Relaxed structures: P6/mmm VB2(10-11) on P63/mmc Ti2AlN(0001)

4 cells of VB2(10-11) on 6 of Ti2AlN(0001), with [1-210] along [11-20]; the film is strained by −0.4% and −2.6% in the plane and +0.7% along its normal. The learned potential PET-MAD placed the film on the substrate, for up to three pairs of terminations. DFT then relaxed up to 6 Å on each side of the interface, with the rest of the substrate held and the rest of the film rigid, and the same atoms of each slab alone.

The interface (12 Al, 48 B, 12 N, 24 Ti and 24 V atoms), relaxed in r2SCAN+rVV10:
120
Lattice="2.9751 0 0 0 15.4592 0 0 0 38.4" pbc="T T F"
Al 0.001 1.715 7.356
Al 1.489 4.291 7.356
Al 0.001 6.868 7.356
Al 1.489 9.444 7.356
Al 0.001 12.021 7.356
Al 1.489 14.597 7.356
Ti 1.487 0.858 9.584
Ti 0 3.434 9.584
Ti 1.487 6.011 9.584
Ti 0 8.588 9.584
Ti 1.487 11.164 9.584
Ti 0 13.741 9.584
N 2.974 0.001 10.755
N 1.486 2.577 10.755
N 2.974 5.154 10.755
N 1.486 7.73 10.755
N 2.974 10.307 10.755
N 1.486 12.883 10.755
Ti 2.974 1.718 11.917
Ti 1.487 4.294 11.917
Ti 2.974 6.871 11.917
Ti 1.487 9.447 11.917
Ti 2.974 12.024 11.917
Ti 1.487 14.6 11.917
Al 1.488 0.859 14.123
Al 0 3.435 14.123
Al 1.488 6.012 14.123
Al 0 8.588 14.123
Al 1.488 11.165 14.123
Al 0 13.741 14.123
Ti 1.487 9.436 16.318
Ti 2.975 12.033 16.29
Ti 1.487 14.59 16.297
Ti 2.975 1.729 16.381
Ti 2.975 6.862 16.422
Ti 1.487 4.301 16.484
N 0 10.339 17.435
N 1.487 12.879 17.419
N 0 15.431 17.44
N 1.487 2.562 17.566
N 0 5.141 17.637
N 1.487 7.75 17.557
Ti 1.487 0.755 18.633
Ti 1.487 11.171 18.575
Ti 0 8.722 18.68
Ti 0 13.735 18.665
Ti 1.488 6.067 18.833
Ti 0 3.36 18.885
B 1.487 14.356 20.344
B 1.487 9.669 20.409
B 1.487 2.11 20.536
B 0 5.799 20.636
B 0 10.343 20.937
B 0 13.7 20.867
V 0 0.425 21.011
V 1.487 12.11 21.003
V 0 8.025 21.079
B 0 2.619 21.23
V 1.487 4.238 21.151
B 1.487 6.394 21.239
B 0 11.384 22.495
B 0 3.642 22.645
B 1.487 7.502 22.605
B 1.487 15.235 22.552
V 1.487 9.719 22.838
V 1.487 1.986 22.933
V 0 5.845 22.956
V 0 13.605 23.005
B 0 0.329 23.231
B 0 8.071 23.245
B 1.487 11.944 23.19
B 1.487 4.191 23.304
B 0 9.188 24.537
B 0 1.434 24.561
B 1.488 5.308 24.586
B 1.487 13.027 24.55
V 0 3.64 24.918
V 1.487 7.519 24.904
V 0 11.372 24.881
V 1.487 15.242 24.905
B 1.488 1.991 25.221
B 0 5.855 25.221
B 1.488 9.72 25.221
B 0 13.585 25.221
B 1.487 3.086 26.538
B 2.975 6.951 26.538
B 1.487 10.816 26.538
B 2.975 14.681 26.538
V 2.975 1.427 26.866
V 1.487 5.292 26.866
V 2.975 9.156 26.866
V 1.487 13.021 26.866
B 2.974 3.627 27.189
B 1.487 7.492 27.189
B 2.974 11.357 27.189
B 1.487 15.222 27.189
B 1.486 0.853 28.508
B 2.974 4.718 28.508
B 1.486 8.582 28.508
B 2.974 12.447 28.508
V 1.487 3.061 28.797
V 2.974 6.926 28.797
V 1.487 10.791 28.797
V 2.974 14.655 28.797
B 2.973 1.408 29.172
B 1.486 5.273 29.172
B 2.973 9.138 29.172
B 1.486 13.003 29.172
V 1.485 0.775 30.676
B 2.972 2.433 30.685
V 2.973 4.64 30.676
B 1.485 6.298 30.685
V 1.485 8.505 30.676
B 2.972 10.162 30.685
V 2.973 12.369 30.676
B 1.485 14.027 30.685
B 1.486 3.054 31.115
B 2.973 6.919 31.115
B 1.486 10.784 31.115
B 2.973 14.649 31.115

The strained slab of P6/mmm VB2(10-11) alone (48 B and 24 V atoms), relaxed in r2SCAN+rVV10:
72
Lattice="2.9751 0 0 0 15.4592 0 0 0 24" pbc="T T F"
B 1.488 1.994 6.774
B 0.001 5.859 6.774
B 1.488 9.724 6.774
B 0.001 13.588 6.774
B 0.001 2.613 7.146
B 1.488 6.478 7.146
B 0.001 10.343 7.146
B 1.488 14.208 7.146
V 0.001 0.396 7.199
V 1.488 4.261 7.199
V 0.001 8.126 7.199
V 1.488 11.99 7.199
B 0.001 3.629 8.691
B 1.488 7.494 8.691
B 0.001 11.359 8.691
B 1.488 15.224 8.691
V 1.488 1.982 9.07
V 0.001 5.847 9.07
V 1.488 9.712 9.07
V 0.001 13.577 9.07
B 0.001 0.328 9.37
B 1.488 4.193 9.37
B 0.001 8.058 9.37
B 1.488 11.923 9.37
B 0.001 1.43 10.682
B 1.488 5.295 10.682
B 0.001 9.16 10.682
B 1.488 13.025 10.682
V 0.001 3.637 11.024
V 1.488 7.502 11.024
V 0.001 11.367 11.024
V 1.488 15.232 11.024
B 1.489 1.981 11.338
B 0.001 5.846 11.338
B 1.489 9.711 11.338
B 0.001 13.576 11.338
B 1.488 3.077 12.655
B 0 6.942 12.655
B 1.488 10.807 12.655
B 0 14.672 12.655
V 0 1.418 12.983
V 1.488 5.282 12.983
V 0 9.147 12.983
V 1.488 13.012 12.983
B 0 3.618 13.305
B 1.488 7.483 13.305
B 0 11.348 13.305
B 1.488 15.212 13.305
B 1.487 0.844 14.624
B 2.974 4.708 14.624
B 1.487 8.573 14.624
B 2.974 12.438 14.624
V 1.487 3.052 14.913
V 0 6.916 14.913
V 1.487 10.781 14.913
V 0 14.646 14.913
B 2.974 1.399 15.288
B 1.487 5.264 15.288
B 2.974 9.129 15.288
B 1.487 12.993 15.288
V 1.486 0.766 16.793
B 2.973 2.424 16.802
V 2.974 4.63 16.793
B 1.486 6.288 16.802
V 1.486 8.495 16.793
B 2.973 10.153 16.802
V 2.974 12.36 16.793
B 1.486 14.018 16.802
B 1.487 3.045 17.232
B 2.974 6.91 17.232
B 1.487 10.774 17.232
B 2.974 14.639 17.232
